Relaxed surfaces of H3NMo3 (P-3m1)

Miller indices refer to the conventional cell with roughly a = 2.9 Å, c = 16.9 Å. A slab's termination, or an adsorbate's site, needn't be the most stable one. Unless it was free, the lattice is the bulk crystal's, which may come from another functional.

A (0001) slab (12 H, 12 Mo and 4 N atoms), relaxed in RPBE with the first 18 atoms held:
28
Lattice="2.9425 0 0 0 5.0966 0 0 0 31.4967" pbc="T T F"
H 0 0 11.124
H 1.471 2.548 11.124
Mo 1.471 0.849 12.217
Mo 0 3.398 12.217
H 0 0 13.399
H 1.471 2.548 13.399
Mo 0 1.699 14.541
Mo 1.471 4.247 14.541
H 0 0 15.748
H 1.471 2.548 15.748
Mo 1.471 0.849 16.956
Mo 0 3.398 16.956
H 0 0 18.098
H 1.471 2.548 18.098
Mo 0 1.699 19.28
Mo 1.471 4.247 19.28
H 0 0 20.372
H 1.471 2.548 20.372
H 0 0.06 7.51
N 0 0.009 8.531
N 1.471 2.544 8.662
Mo 0 1.806 9.694
Mo 1.471 4.32 9.756
Mo 0 3.325 21.74
Mo 1.471 0.742 21.803
N 0 0.004 22.835
N 1.471 2.539 22.965
H 1.471 2.489 23.987

A (0001) slab with H added as an adsorbate (25 H, 24 Mo and 8 N atoms), relaxed in RPBE with the first 46 atoms held:
57
Lattice="2.9425 5.0966 0 -2.9425 5.0966 0 0 0 31.4967" pbc="T T F"
H 0 0.06 6.26
H 0 5.156 6.26
N 0 0.009 7.281
N 0 5.106 7.281
N -1.471 7.641 7.412
N 1.471 7.641 7.412
Mo 0 1.806 8.444
Mo 0 6.903 8.444
Mo -1.471 4.32 8.506
Mo 1.471 4.32 8.506
H 0 0 9.874
H -1.471 2.548 9.874
H 1.471 2.548 9.874
H 0 5.097 9.874
Mo 0 3.398 10.967
Mo -1.471 5.946 10.967
Mo 1.471 5.946 10.967
Mo 0 8.494 10.967
H 0 0 12.149
H -1.471 2.548 12.149
H 1.471 2.548 12.149
H 0 5.097 12.149
Mo 0 1.699 13.291
Mo -1.471 4.247 13.291
Mo 1.471 4.247 13.291
Mo 0 6.795 13.291
H 0 0 14.498
H -1.471 2.548 14.498
H 1.471 2.548 14.498
H 0 5.097 14.498
Mo 0 3.398 15.706
Mo -1.471 5.946 15.706
Mo 1.471 5.946 15.706
Mo 0 8.494 15.706
H 0 0 16.848
H -1.471 2.548 16.848
H 1.471 2.548 16.848
H 0 5.097 16.848
Mo 0 1.699 18.03
Mo -1.471 4.247 18.03
Mo 1.471 4.247 18.03
Mo 0 6.795 18.03
H 0 0 19.122
H -1.471 2.548 19.122
H 1.471 2.548 19.122
H 0 5.097 19.122
Mo 0 3.395 20.533
Mo -1.481 5.936 20.52
Mo 1.481 5.936 20.52
Mo 0 8.501 20.517
N 0 10.191 21.573
N 0 5.094 21.739
N -1.471 7.643 21.737
N 1.471 7.643 21.737
H 0 5.124 22.761
H -1.444 7.627 22.759
H 1.444 7.628 22.759

A (0001) slab with OH added as an adsorbate (25 H, 24 Mo, 8 N and 1 O atoms), relaxed in RPBE with the first 46 atoms held:
58
Lattice="2.9425 5.0966 0 -2.9425 5.0966 0 0 0 31.4967" pbc="T T F"
H 0 0.06 6.26
H 0 5.156 6.26
N 0 0.009 7.281
N 0 5.106 7.281
N -1.471 7.641 7.412
N 1.471 7.641 7.412
Mo 0 1.806 8.444
Mo 0 6.903 8.444
Mo -1.471 4.32 8.506
Mo 1.471 4.32 8.506
H 0 0 9.874
H -1.471 2.548 9.874
H 1.471 2.548 9.874
H 0 5.097 9.874
Mo 0 3.398 10.967
Mo -1.471 5.946 10.967
Mo 1.471 5.946 10.967
Mo 0 8.494 10.967
H 0 0 12.149
H -1.471 2.548 12.149
H 1.471 2.548 12.149
H 0 5.097 12.149
Mo 0 1.699 13.291
Mo -1.471 4.247 13.291
Mo 1.471 4.247 13.291
Mo 0 6.795 13.291
H 0 0 14.498
H -1.471 2.548 14.498
H 1.471 2.548 14.498
H 0 5.097 14.498
Mo 0 3.398 15.706
Mo -1.471 5.946 15.706
Mo 1.471 5.946 15.706
Mo 0 8.494 15.706
H 0 0 16.848
H -1.471 2.548 16.848
H 1.471 2.548 16.848
H 0 5.097 16.848
Mo 0 1.699 18.03
Mo -1.471 4.247 18.03
Mo 1.471 4.247 18.03
Mo 0 6.795 18.03
H 0 0 19.122
H -1.471 2.548 19.122
H 1.471 2.548 19.122
H 0 5.097 19.122
Mo 1.468 5.896 20.501
Mo 0.093 3.267 20.566
Mo -0.094 8.365 20.566
N 0.067 5.003 21.631
N 2.876 5.007 21.629
N 1.471 7.594 21.72
Mo -1.47 6.005 21.875
N 1.47 2.876 22.1
H 1.468 7.489 22.738
H 1.472 3.347 23.011
O -1.459 6.165 23.848
H -1.437 5.285 24.263

A (0001) slab (24 H, 24 Mo and 8 N atoms), relaxed in RPBE with the first 46 atoms held:
56
Lattice="2.9425 5.0966 0 -2.9425 5.0966 0 0 0 31.4967" pbc="T T F"
H 0 0.06 6.26
H 0 5.156 6.26
N 0 0.009 7.281
N 0 5.106 7.281
N -1.471 7.641 7.412
N 1.471 7.641 7.412
Mo 0 1.806 8.444
Mo 0 6.903 8.444
Mo -1.471 4.32 8.506
Mo 1.471 4.32 8.506
H 0 0 9.874
H -1.471 2.548 9.874
H 1.471 2.548 9.874
H 0 5.097 9.874
Mo 0 3.398 10.967
Mo -1.471 5.946 10.967
Mo 1.471 5.946 10.967
Mo 0 8.494 10.967
H 0 0 12.149
H -1.471 2.548 12.149
H 1.471 2.548 12.149
H 0 5.097 12.149
Mo 0 1.699 13.291
Mo -1.471 4.247 13.291
Mo 1.471 4.247 13.291
Mo 0 6.795 13.291
H 0 0 14.498
H -1.471 2.548 14.498
H 1.471 2.548 14.498
H 0 5.097 14.498
Mo 0 3.398 15.706
Mo -1.471 5.946 15.706
Mo 1.471 5.946 15.706
Mo 0 8.494 15.706
H 0 0 16.848
H -1.471 2.548 16.848
H 1.471 2.548 16.848
H 0 5.097 16.848
Mo 0 1.699 18.03
Mo -1.471 4.247 18.03
Mo 1.471 4.247 18.03
Mo 0 6.795 18.03
H 0 0 19.122
H -1.471 2.548 19.122
H 1.471 2.548 19.122
H 0 5.097 19.122
Mo 0 3.318 20.495
Mo 0 8.415 20.495
Mo -1.471 5.833 20.555
Mo 1.471 5.833 20.555
N 0 0.001 21.587
N 0 5.098 21.588
N -1.471 7.632 21.72
N 1.471 7.632 21.72
H -1.471 7.576 22.741
H 1.471 7.576 22.741
